Relaxed structures: Pa-3 PtAs2(110) on I-42d CuInSe2(110)

2 cells of PtAs2(110) on 2 of CuInSe2(110), with [1-10] along [1-10]; the film is strained by −3.2% and −3.5% in the plane and +2.9% along its normal. The learned potential PET-MAD placed the film on the substrate, for up to three pairs of terminations. DFT then relaxed up to 6 Å on each side of the interface, with the rest of the substrate held and the rest of the film rigid, and the same atoms of each slab alone.

The strained slab of Pa-3 PtAs2(110) alone (88 As and 44 Pt atoms), relaxed in r2SCAN+rVV10:
132
Lattice="4.7131 6.689 0 -9.4933 6.689 0 0 0 38.4" pbc="T T F"
As 1.903 5.243 7.246
As -2.843 8.588 7.246
As 0.545 1.004 8.166
As -4.202 4.349 8.166
As 0.548 3.472 8.391
As -4.198 6.817 8.391
Pt -1.849 3.923 8.497
Pt 0.448 6.92 8.46
Pt -6.596 7.267 8.497
Pt -4.299 10.264 8.46
As 3.379 5.063 9.214
As -1.367 8.408 9.214
As 2.206 8.409 9.282
As -2.54 11.753 9.282
Pt -0.671 0.513 10.382
Pt -5.418 3.857 10.382
As -1.861 5.143 10.522
As -6.608 8.487 10.522
Pt 1.65 3.87 10.578
As 0.365 5.914 10.612
Pt -3.097 7.215 10.578
As -4.382 9.258 10.612
As -3.592 2.533 11.359
As -8.339 5.878 11.359
As -0.086 2.534 11.659
As -4.833 5.878 11.659
As 2.893 6.732 12.637
As -1.853 10.076 12.637
Pt -1.911 3.827 12.653
As 2.813 4.367 12.7
Pt -6.657 7.172 12.653
Pt 0.471 7.218 12.676
As -1.934 7.712 12.7
Pt -4.276 10.563 12.676
As 1.013 1.794 13.656
As -3.733 5.139 13.656
As -0.175 5.14 13.838
As -4.922 8.485 13.838
Pt -0.703 0.499 14.837
As -1.971 2.608 14.842
Pt -5.45 3.843 14.837
Pt 1.655 3.844 14.841
As -6.718 5.953 14.842
Pt -3.092 7.188 14.841
As 0.535 8.423 14.831
As -4.211 11.768 14.831
As -1.258 5.89 15.836
As -6.004 9.235 15.836
As 2.292 5.898 16.02
As -2.454 9.242 16.02
As 0.434 0.988 17.013
As 0.52 3.348 17.026
Pt -1.895 3.843 17.017
As -4.312 4.332 17.013
As -4.227 6.692 17.026
Pt -6.642 7.187 17.017
Pt 0.458 7.19 17.019
Pt -4.289 10.534 17.019
As 3.37 5.139 18.019
As -1.377 8.483 18.019
As -2.532 1.796 18.2
As -7.279 5.14 18.2
Pt -0.702 0.499 19.204
Pt -5.448 3.844 19.204
Pt 1.653 3.844 19.2
As -1.821 5.079 19.194
As 0.385 5.953 19.205
Pt -3.093 7.188 19.2
As -6.568 8.423 19.194
As -4.362 9.297 19.205
As -3.614 2.545 20.199
As -8.361 5.89 20.199
As -0.064 2.553 20.383
As -4.811 5.898 20.383
Pt -1.899 3.845 21.382
As 2.791 4.332 21.376
As 2.876 6.692 21.389
Pt -6.646 7.19 21.382
Pt 0.461 7.188 21.38
As -1.956 7.677 21.376
As -1.871 10.037 21.389
Pt -4.285 10.532 21.38
As 1.013 1.794 22.382
As -3.733 5.139 22.382
As -0.175 5.14 22.563
As -4.922 8.485 22.563
Pt -0.703 0.499 23.563
As -1.971 2.608 23.568
Pt -5.45 3.843 23.563
Pt 1.655 3.844 23.567
As -6.718 5.953 23.568
Pt -3.092 7.188 23.567
As 0.535 8.423 23.557
As -4.211 11.768 23.557
As -1.258 5.89 24.562
As -6.004 9.235 24.562
As 2.292 5.898 24.746
As -2.454 9.242 24.746
As 0.485 3.314 25.716
Pt -1.91 3.817 25.723
As -4.261 6.659 25.716
Pt -6.657 7.161 25.723
Pt 0.472 7.202 25.748
Pt -4.275 10.547 25.748
As 0.415 0.953 25.766
As -4.332 4.297 25.766
As 3.391 5.16 26.741
As -1.356 8.504 26.741
As -2.535 1.8 27.028
As -7.282 5.144 27.028
Pt 1.641 3.836 27.816
As -1.831 5.12 27.806
Pt -3.106 7.18 27.816
As -6.578 8.464 27.806
As 0.4 5.905 27.892
As -4.347 9.25 27.892
Pt 4.005 7.173 28.037
Pt -0.741 10.518 28.037
As -3.599 2.598 29.113
As -8.346 5.942 29.113
As -0.062 2.62 29.242
As -4.808 5.965 29.242
Pt -1.885 4.101 29.979
As 2.809 4.208 30.001
Pt 0.481 7.088 29.962
Pt -6.632 7.445 29.979
As -1.938 7.552 30.001
Pt -4.266 10.432 29.962
As 2.843 6.657 30.282
As -1.903 10.002 30.282
As 1.493 2.428 31.163
As -3.253 5.773 31.163
